Relaxed surfaces of Al27Ti5Mn10Pb5 (P4mm)

Miller indices refer to the conventional cell with roughly a = 3.9 Å, c = 52.3 Å. A slab's termination, or an adsorbate's site, needn't be the most stable one. Unless it was free, the lattice is the bulk crystal's, which may come from another functional.

A (001) slab (27 Al, 10 Mn, 5 Pb and 5 Ti atoms, net moment 4.9 μB), relaxed in RPBE with the first 42 atoms held:
47
Lattice="3.9145 0 0 0 3.9145 0 0 0 65.0121" pbc="T T F"
Mn 0 0 11.48
Mn 1.957 1.957 11.551
Al 1.957 0 13.273
Al 0 1.957 13.273
Al 0 0 15.387
Ti 1.957 1.957 15.408
Al 1.957 0 17.51
Al 0 1.957 17.51
Mn 1.957 1.957 19.179
Mn 0 0 19.356
Al 1.957 0 21.024
Al 0 1.957 21.024
Ti 0 0 23.093
Al 1.957 1.957 23.166
Al 1.957 0 25.279
Al 0 1.957 25.279
Al 0 0 27.392
Ti 1.957 1.957 27.466
Al 1.957 0 29.535
Al 0 1.957 29.535
Mn 1.957 1.957 31.204
Mn 0 0 31.382
Al 1.957 0 33.052
Al 0 1.957 33.052
Ti 0 0 35.164
Al 1.957 1.957 35.165
Al 1.957 0 37.276
Al 0 1.957 37.276
Mn 0 0 38.95
Mn 1.957 1.957 39.124
Al 1.957 0 40.798
Al 0 1.957 40.798
Al 0 0 42.921
Ti 1.957 1.957 42.899
Al 1.957 0 45.034
Al 0 1.957 45.034
Mn 0 0 46.827
Mn 1.957 1.957 46.755
Al 1.957 0 48.514
Al 0 1.957 48.514
Pb 0 0 50.956
Pb 1.957 1.957 53.389
Pb 0 0 7.428
Al 1.957 0 9.771
Al 0 1.957 9.771
Pb 0 0 55.558
Pb 1.957 1.957 57.598

A (001) slab with O added as an adsorbate (54 Al, 20 Mn, 1 O, 10 Pb and 10 Ti atoms, net moment 9.2 μB), relaxed in RPBE with the first 88 atoms held:
95
Lattice="3.9145 3.9145 0 -3.9145 3.9145 0 0 0 65.0121" pbc="T T F"
Pb -1.957 1.957 6.164
Pb 1.957 1.957 6.164
Pb 0 0 8.205
Pb 0 3.914 8.205
Pb -1.957 1.957 10.373
Pb 1.957 1.957 10.373
Pb 0 0 12.806
Pb 0 3.914 12.806
Al 0 1.957 15.248
Al -1.957 3.914 15.248
Al 1.957 3.914 15.248
Al 0 5.872 15.248
Mn 0 0 16.935
Mn 0 3.914 16.935
Mn -1.957 1.957 17.007
Mn 1.957 1.957 17.007
Al 0 1.957 18.728
Al -1.957 3.914 18.728
Al 1.957 3.914 18.728
Al 0 5.872 18.728
Al 0 0 20.841
Al 0 3.914 20.841
Ti -1.957 1.957 20.863
Ti 1.957 1.957 20.863
Al 0 1.957 22.964
Al -1.957 3.914 22.964
Al 1.957 3.914 22.964
Al 0 5.872 22.964
Mn -1.957 1.957 24.638
Mn 1.957 1.957 24.638
Mn 0 0 24.812
Mn 0 3.914 24.812
Al 0 1.957 26.486
Al -1.957 3.914 26.486
Al 1.957 3.914 26.486
Al 0 5.872 26.486
Ti 0 0 28.598
Al -1.957 1.957 28.597
Al 1.957 1.957 28.597
Ti 0 3.914 28.598
Al 0 1.957 30.71
Al -1.957 3.914 30.71
Al 1.957 3.914 30.71
Al 0 5.872 30.71
Mn 0 0 32.38
Mn 0 3.914 32.38
Mn -1.957 1.957 32.558
Mn 1.957 1.957 32.558
Al 0 1.957 34.227
Al -1.957 3.914 34.227
Al 1.957 3.914 34.227
Al 0 5.872 34.227
Ti -1.957 1.957 36.296
Ti 1.957 1.957 36.296
Al 0 0 36.37
Al 0 3.914 36.37
Al 0 1.957 38.483
Al -1.957 3.914 38.483
Al 1.957 3.914 38.483
Al 0 5.872 38.483
Al -1.957 1.957 40.596
Al 1.957 1.957 40.596
Ti 0 0 40.669
Ti 0 3.914 40.669
Al 0 1.957 42.738
Al -1.957 3.914 42.738
Al 1.957 3.914 42.738
Al 0 5.872 42.738
Mn 0 0 44.406
Mn 0 3.914 44.406
Mn -1.957 1.957 44.583
Mn 1.957 1.957 44.583
Al 0 1.957 46.252
Al -1.957 3.914 46.252
Al 1.957 3.914 46.252
Al 0 5.872 46.252
Al 0 0 48.375
Ti -1.957 1.957 48.354
Ti 1.957 1.957 48.354
Al 0 3.914 48.375
Al 0 1.957 50.489
Al -1.957 3.914 50.489
Al 1.957 3.914 50.489
Al 0 5.872 50.489
Mn -1.957 1.957 52.211
Mn 1.957 1.957 52.211
Mn 0 0 52.282
Mn 0 3.914 52.282
Al 1.957 3.699 53.947
Al -1.957 4.144 54.011
Al -0.227 1.941 54.13
Al 0.227 5.855 54.13
O 1.957 5.219 54.932
Pb -3.573 3.894 56.571
Pb -0.341 3.894 56.571

A (001) slab with O added as an adsorbate (54 Al, 20 Mn, 1 O, 10 Pb and 10 Ti atoms, net moment 9.4 μB), relaxed in RPBE with the first 88 atoms held:
95
Lattice="3.9145 3.9145 0 -3.9145 3.9145 0 0 0 65.0121" pbc="T T F"
Pb -1.957 1.957 6.164
Pb 1.957 1.957 6.164
Pb 0 0 8.205
Pb 0 3.914 8.205
Pb -1.957 1.957 10.373
Pb 1.957 1.957 10.373
Pb 0 0 12.806
Pb 0 3.914 12.806
Al 0 1.957 15.248
Al -1.957 3.914 15.248
Al 1.957 3.914 15.248
Al 0 5.872 15.248
Mn 0 0 16.935
Mn 0 3.914 16.935
Mn -1.957 1.957 17.007
Mn 1.957 1.957 17.007
Al 0 1.957 18.728
Al -1.957 3.914 18.728
Al 1.957 3.914 18.728
Al 0 5.872 18.728
Al 0 0 20.841
Al 0 3.914 20.841
Ti -1.957 1.957 20.863
Ti 1.957 1.957 20.863
Al 0 1.957 22.964
Al -1.957 3.914 22.964
Al 1.957 3.914 22.964
Al 0 5.872 22.964
Mn -1.957 1.957 24.638
Mn 1.957 1.957 24.638
Mn 0 0 24.812
Mn 0 3.914 24.812
Al 0 1.957 26.486
Al -1.957 3.914 26.486
Al 1.957 3.914 26.486
Al 0 5.872 26.486
Ti 0 0 28.598
Al -1.957 1.957 28.597
Al 1.957 1.957 28.597
Ti 0 3.914 28.598
Al 0 1.957 30.71
Al -1.957 3.914 30.71
Al 1.957 3.914 30.71
Al 0 5.872 30.71
Mn 0 0 32.38
Mn 0 3.914 32.38
Mn -1.957 1.957 32.558
Mn 1.957 1.957 32.558
Al 0 1.957 34.227
Al -1.957 3.914 34.227
Al 1.957 3.914 34.227
Al 0 5.872 34.227
Ti -1.957 1.957 36.296
Ti 1.957 1.957 36.296
Al 0 0 36.37
Al 0 3.914 36.37
Al 0 1.957 38.483
Al -1.957 3.914 38.483
Al 1.957 3.914 38.483
Al 0 5.872 38.483
Al -1.957 1.957 40.596
Al 1.957 1.957 40.596
Ti 0 0 40.669
Ti 0 3.914 40.669
Al 0 1.957 42.738
Al -1.957 3.914 42.738
Al 1.957 3.914 42.738
Al 0 5.872 42.738
Mn 0 0 44.406
Mn 0 3.914 44.406
Mn -1.957 1.957 44.583
Mn 1.957 1.957 44.583
Al 0 1.957 46.252
Al -1.957 3.914 46.252
Al 1.957 3.914 46.252
Al 0 5.872 46.252
Al 0 0 48.375
Ti -1.957 1.957 48.354
Ti 1.957 1.957 48.354
Al 0 3.914 48.375
Al 0 1.957 50.489
Al -1.957 3.914 50.489
Al 1.957 3.914 50.489
Al 0 5.872 50.489
Mn -1.957 1.957 52.211
Mn 1.957 1.957 52.211
Mn 0 0 52.282
Mn 0 3.914 52.282
Al -0.006 1.981 53.92
Al -1.933 3.909 53.92
Al 1.915 3.965 54.035
Al 0.051 5.829 54.035
O 0.95 4.865 55.363
Pb 0.238 0.238 56.336
Pb -0.444 3.471 56.679

A (001) slab (54 Al, 20 Mn, 10 Pb and 10 Ti atoms, net moment 9.8 μB), relaxed in RPBE with the first 88 atoms held:
94
Lattice="3.9145 3.9145 0 -3.9145 3.9145 0 0 0 65.0121" pbc="T T F"
Pb -1.957 1.957 6.164
Pb 1.957 1.957 6.164
Pb 0 0 8.205
Pb 0 3.914 8.205
Pb -1.957 1.957 10.373
Pb 1.957 1.957 10.373
Pb 0 0 12.806
Pb 0 3.914 12.806
Al 0 1.957 15.248
Al -1.957 3.914 15.248
Al 1.957 3.914 15.248
Al 0 5.872 15.248
Mn 0 0 16.935
Mn 0 3.914 16.935
Mn -1.957 1.957 17.007
Mn 1.957 1.957 17.007
Al 0 1.957 18.728
Al -1.957 3.914 18.728
Al 1.957 3.914 18.728
Al 0 5.872 18.728
Al 0 0 20.841
Al 0 3.914 20.841
Ti -1.957 1.957 20.863
Ti 1.957 1.957 20.863
Al 0 1.957 22.964
Al -1.957 3.914 22.964
Al 1.957 3.914 22.964
Al 0 5.872 22.964
Mn -1.957 1.957 24.638
Mn 1.957 1.957 24.638
Mn 0 0 24.812
Mn 0 3.914 24.812
Al 0 1.957 26.486
Al -1.957 3.914 26.486
Al 1.957 3.914 26.486
Al 0 5.872 26.486
Ti 0 0 28.598
Al -1.957 1.957 28.597
Al 1.957 1.957 28.597
Ti 0 3.914 28.598
Al 0 1.957 30.71
Al -1.957 3.914 30.71
Al 1.957 3.914 30.71
Al 0 5.872 30.71
Mn 0 0 32.38
Mn 0 3.914 32.38
Mn -1.957 1.957 32.558
Mn 1.957 1.957 32.558
Al 0 1.957 34.227
Al -1.957 3.914 34.227
Al 1.957 3.914 34.227
Al 0 5.872 34.227
Ti -1.957 1.957 36.296
Ti 1.957 1.957 36.296
Al 0 0 36.37
Al 0 3.914 36.37
Al 0 1.957 38.483
Al -1.957 3.914 38.483
Al 1.957 3.914 38.483
Al 0 5.872 38.483
Al -1.957 1.957 40.596
Al 1.957 1.957 40.596
Ti 0 0 40.669
Ti 0 3.914 40.669
Al 0 1.957 42.738
Al -1.957 3.914 42.738
Al 1.957 3.914 42.738
Al 0 5.872 42.738
Mn 0 0 44.406
Mn 0 3.914 44.406
Mn -1.957 1.957 44.583
Mn 1.957 1.957 44.583
Al 0 1.957 46.252
Al -1.957 3.914 46.252
Al 1.957 3.914 46.252
Al 0 5.872 46.252
Al 0 0 48.375
Ti -1.957 1.957 48.354
Ti 1.957 1.957 48.354
Al 0 3.914 48.375
Al 0 1.957 50.489
Al -1.957 3.914 50.489
Al 1.957 3.914 50.489
Al 0 5.872 50.489
Mn -1.957 1.957 52.211
Mn 1.957 1.957 52.211
Mn 0 0 52.282
Mn 0 3.914 52.282
Al -0.001 1.958 53.986
Al -1.956 3.914 53.986
Al 1.958 3.914 53.988
Al -0.001 5.872 53.988
Pb 0.004 0.004 56.335
Pb -0.002 3.912 56.336

A (001) slab with Cl added as an adsorbate (54 Al, 1 Cl, 20 Mn, 10 Pb and 10 Ti atoms, net moment 10 μB), relaxed in RPBE with the first 90 atoms held:
95
Lattice="3.9145 3.9145 0 -3.9145 3.9145 0 0 0 65.0121" pbc="T T F"
Pb 0 0 6.178
Pb 0 3.914 6.178
Al 0 1.957 8.521
Al -1.957 3.914 8.521
Al 1.957 3.914 8.521
Al 0 5.872 8.521
Mn 0 0 10.23
Mn 0 3.914 10.23
Mn -1.957 1.957 10.301
Mn 1.957 1.957 10.301
Al 0 1.957 12.023
Al -1.957 3.914 12.023
Al 1.957 3.914 12.023
Al 0 5.872 12.023
Al 0 0 14.137
Al 0 3.914 14.137
Ti -1.957 1.957 14.158
Ti 1.957 1.957 14.158
Al 0 1.957 16.26
Al -1.957 3.914 16.26
Al 1.957 3.914 16.26
Al 0 5.872 16.26
Mn -1.957 1.957 17.929
Mn 1.957 1.957 17.929
Mn 0 0 18.106
Mn 0 3.914 18.106
Al 0 1.957 19.774
Al -1.957 3.914 19.774
Al 1.957 3.914 19.774
Al 0 5.872 19.774
Ti 0 0 21.843
Ti 0 3.914 21.843
Al -1.957 1.957 21.916
Al 1.957 1.957 21.916
Al 0 1.957 24.029
Al -1.957 3.914 24.029
Al 1.957 3.914 24.029
Al 0 5.872 24.029
Al 0 0 26.142
Al 0 3.914 26.142
Ti -1.957 1.957 26.216
Ti 1.957 1.957 26.216
Al 0 1.957 28.285
Al -1.957 3.914 28.285
Al 1.957 3.914 28.285
Al 0 5.872 28.285
Mn -1.957 1.957 29.954
Mn 1.957 1.957 29.954
Mn 0 0 30.132
Mn 0 3.914 30.132
Al 0 1.957 31.802
Al -1.957 3.914 31.802
Al 1.957 3.914 31.802
Al 0 5.872 31.802
Ti 0 0 33.914
Al -1.957 1.957 33.915
Al 1.957 1.957 33.915
Ti 0 3.914 33.914
Al 0 1.957 36.026
Al -1.957 3.914 36.026
Al 1.957 3.914 36.026
Al 0 5.872 36.026
Mn 0 0 37.7
Mn 0 3.914 37.7
Mn -1.957 1.957 37.874
Mn 1.957 1.957 37.874
Al 0 1.957 39.548
Al -1.957 3.914 39.548
Al 1.957 3.914 39.548
Al 0 5.872 39.548
Ti -1.957 1.957 41.649
Ti 1.957 1.957 41.649
Al 0 0 41.671
Al 0 3.914 41.671
Al 0 1.957 43.784
Al -1.957 3.914 43.784
Al 1.957 3.914 43.784
Al 0 5.872 43.784
Mn -1.957 1.957 45.505
Mn 1.957 1.957 45.505
Mn 0 0 45.577
Mn 0 3.914 45.577
Al 0 1.957 47.264
Al -1.957 3.914 47.264
Al 1.957 3.914 47.264
Al 0 5.872 47.264
Pb 0 0 49.706
Pb 0 3.914 49.706
Pb -1.957 1.957 52.139
Pb 1.957 1.957 52.139
Pb -3.752 3.799 54.315
Pb -0.162 4.03 54.315
Pb 1.765 1.921 56.548
Pb -1.765 1.994 56.548
Cl -1.957 3.914 58.612

A (001) slab with Cl added as an adsorbate (54 Al, 1 Cl, 20 Mn, 10 Pb and 10 Ti atoms, net moment 9.9 μB), relaxed in RPBE with the first 90 atoms held:
95
Lattice="3.9145 3.9145 0 -3.9145 3.9145 0 0 0 65.0121" pbc="T T F"
Pb 0 0 6.178
Pb 0 3.914 6.178
Al 0 1.957 8.521
Al -1.957 3.914 8.521
Al 1.957 3.914 8.521
Al 0 5.872 8.521
Mn 0 0 10.23
Mn 0 3.914 10.23
Mn -1.957 1.957 10.301
Mn 1.957 1.957 10.301
Al 0 1.957 12.023
Al -1.957 3.914 12.023
Al 1.957 3.914 12.023
Al 0 5.872 12.023
Al 0 0 14.137
Al 0 3.914 14.137
Ti -1.957 1.957 14.158
Ti 1.957 1.957 14.158
Al 0 1.957 16.26
Al -1.957 3.914 16.26
Al 1.957 3.914 16.26
Al 0 5.872 16.26
Mn -1.957 1.957 17.929
Mn 1.957 1.957 17.929
Mn 0 0 18.106
Mn 0 3.914 18.106
Al 0 1.957 19.774
Al -1.957 3.914 19.774
Al 1.957 3.914 19.774
Al 0 5.872 19.774
Ti 0 0 21.843
Ti 0 3.914 21.843
Al -1.957 1.957 21.916
Al 1.957 1.957 21.916
Al 0 1.957 24.029
Al -1.957 3.914 24.029
Al 1.957 3.914 24.029
Al 0 5.872 24.029
Al 0 0 26.142
Al 0 3.914 26.142
Ti -1.957 1.957 26.216
Ti 1.957 1.957 26.216
Al 0 1.957 28.285
Al -1.957 3.914 28.285
Al 1.957 3.914 28.285
Al 0 5.872 28.285
Mn -1.957 1.957 29.954
Mn 1.957 1.957 29.954
Mn 0 0 30.132
Mn 0 3.914 30.132
Al 0 1.957 31.802
Al -1.957 3.914 31.802
Al 1.957 3.914 31.802
Al 0 5.872 31.802
Ti 0 0 33.914
Al -1.957 1.957 33.915
Al 1.957 1.957 33.915
Ti 0 3.914 33.914
Al 0 1.957 36.026
Al -1.957 3.914 36.026
Al 1.957 3.914 36.026
Al 0 5.872 36.026
Mn 0 0 37.7
Mn 0 3.914 37.7
Mn -1.957 1.957 37.874
Mn 1.957 1.957 37.874
Al 0 1.957 39.548
Al -1.957 3.914 39.548
Al 1.957 3.914 39.548
Al 0 5.872 39.548
Ti -1.957 1.957 41.649
Ti 1.957 1.957 41.649
Al 0 0 41.671
Al 0 3.914 41.671
Al 0 1.957 43.784
Al -1.957 3.914 43.784
Al 1.957 3.914 43.784
Al 0 5.872 43.784
Mn -1.957 1.957 45.505
Mn 1.957 1.957 45.505
Mn 0 0 45.577
Mn 0 3.914 45.577
Al 0 1.957 47.264
Al -1.957 3.914 47.264
Al 1.957 3.914 47.264
Al 0 5.872 47.264
Pb 0 0 49.706
Pb 0 3.914 49.706
Pb -1.957 1.957 52.139
Pb 1.957 1.957 52.139
Pb 3.893 3.893 54.204
Pb 0.046 3.961 54.439
Pb -1.92 1.994 56.544
Pb 1.962 1.962 56.544
Cl 3.839 3.839 58.133

A (001) slab (54 Al, 20 Mn, 10 Pb and 10 Ti atoms, net moment 9.9 μB), relaxed in RPBE with the first 90 atoms held:
94
Lattice="3.9145 3.9145 0 -3.9145 3.9145 0 0 0 65.0121" pbc="T T F"
Pb 0 0 6.178
Pb 0 3.914 6.178
Al 0 1.957 8.521
Al -1.957 3.914 8.521
Al 1.957 3.914 8.521
Al 0 5.872 8.521
Mn 0 0 10.23
Mn 0 3.914 10.23
Mn -1.957 1.957 10.301
Mn 1.957 1.957 10.301
Al 0 1.957 12.023
Al -1.957 3.914 12.023
Al 1.957 3.914 12.023
Al 0 5.872 12.023
Al 0 0 14.137
Al 0 3.914 14.137
Ti -1.957 1.957 14.158
Ti 1.957 1.957 14.158
Al 0 1.957 16.26
Al -1.957 3.914 16.26
Al 1.957 3.914 16.26
Al 0 5.872 16.26
Mn -1.957 1.957 17.929
Mn 1.957 1.957 17.929
Mn 0 0 18.106
Mn 0 3.914 18.106
Al 0 1.957 19.774
Al -1.957 3.914 19.774
Al 1.957 3.914 19.774
Al 0 5.872 19.774
Ti 0 0 21.843
Ti 0 3.914 21.843
Al -1.957 1.957 21.916
Al 1.957 1.957 21.916
Al 0 1.957 24.029
Al -1.957 3.914 24.029
Al 1.957 3.914 24.029
Al 0 5.872 24.029
Al 0 0 26.142
Al 0 3.914 26.142
Ti -1.957 1.957 26.216
Ti 1.957 1.957 26.216
Al 0 1.957 28.285
Al -1.957 3.914 28.285
Al 1.957 3.914 28.285
Al 0 5.872 28.285
Mn -1.957 1.957 29.954
Mn 1.957 1.957 29.954
Mn 0 0 30.132
Mn 0 3.914 30.132
Al 0 1.957 31.802
Al -1.957 3.914 31.802
Al 1.957 3.914 31.802
Al 0 5.872 31.802
Ti 0 0 33.914
Al -1.957 1.957 33.915
Al 1.957 1.957 33.915
Ti 0 3.914 33.914
Al 0 1.957 36.026
Al -1.957 3.914 36.026
Al 1.957 3.914 36.026
Al 0 5.872 36.026
Mn 0 0 37.7
Mn 0 3.914 37.7
Mn -1.957 1.957 37.874
Mn 1.957 1.957 37.874
Al 0 1.957 39.548
Al -1.957 3.914 39.548
Al 1.957 3.914 39.548
Al 0 5.872 39.548
Ti -1.957 1.957 41.649
Ti 1.957 1.957 41.649
Al 0 0 41.671
Al 0 3.914 41.671
Al 0 1.957 43.784
Al -1.957 3.914 43.784
Al 1.957 3.914 43.784
Al 0 5.872 43.784
Mn -1.957 1.957 45.505
Mn 1.957 1.957 45.505
Mn 0 0 45.577
Mn 0 3.914 45.577
Al 0 1.957 47.264
Al -1.957 3.914 47.264
Al 1.957 3.914 47.264
Al 0 5.872 47.264
Pb 0 0 49.706
Pb 0 3.914 49.706
Pb -1.957 1.957 52.139
Pb 1.957 1.957 52.139
Pb 0.005 3.994 54.358
Pb -0.005 7.75 54.358
Pb 1.778 1.936 56.436
Pb -1.778 1.978 56.436
